Relaxed crystal structures

Pr2Ni2In (P4/mbm), relaxed in r2SCAN:
{"group": "P4/mbm", "cell": {"a": 7.541, "c": 3.865}, "sites": [["Pr", "4g", 0.1795, 0.6795, 0], ["In", "2b", 0, 0, 0.5], ["Ni", "4h", 0.3855, 0.8855, 0.5]]}

CaPr2Ni2 (P4/mbm), relaxed in r2SCAN:
{"group": "P4/mbm", "cell": {"a": 7.791, "c": 4.017}, "sites": [["Pr", "4g", 0.1643, 0.6643, 0], ["Ca", "2b", 0, 0, 0.5], ["Ni", "4h", 0.3865, 0.8865, 0.5]]}

LiPr2Ni2 (P4/mbm), relaxed in r2SCAN:
{"group": "P4/mbm", "cell": {"a": 7.546, "c": 3.83}, "sites": [["Pr", "4g", 0.1783, 0.6783, 0], ["Li", "2b", 0, 0, 0.5], ["Ni", "4h", 0.3877, 0.8877, 0.5]]}

Ac2MgNi2 (P4/mbm), relaxed in r2SCAN:
{"group": "P4/mbm", "cell": {"a": 7.802, "c": 4.106}, "sites": [["Ac", "4g", 0.1763, 0.6763, 0], ["Mg", "2b", 0, 0, 0.5], ["Ni", "4h", 0.3864, 0.8864, 0.5]]}

Sr2MgNi2 (P4/mbm), relaxed in r2SCAN:
{"group": "P4/mbm", "cell": {"a": 7.473, "c": 4.407}, "sites": [["Sr", "4g", 0.177, 0.677, 0], ["Mg", "2b", 0, 0, 0.5], ["Ni", "4h", 0.3915, 0.8915, 0.5]]}
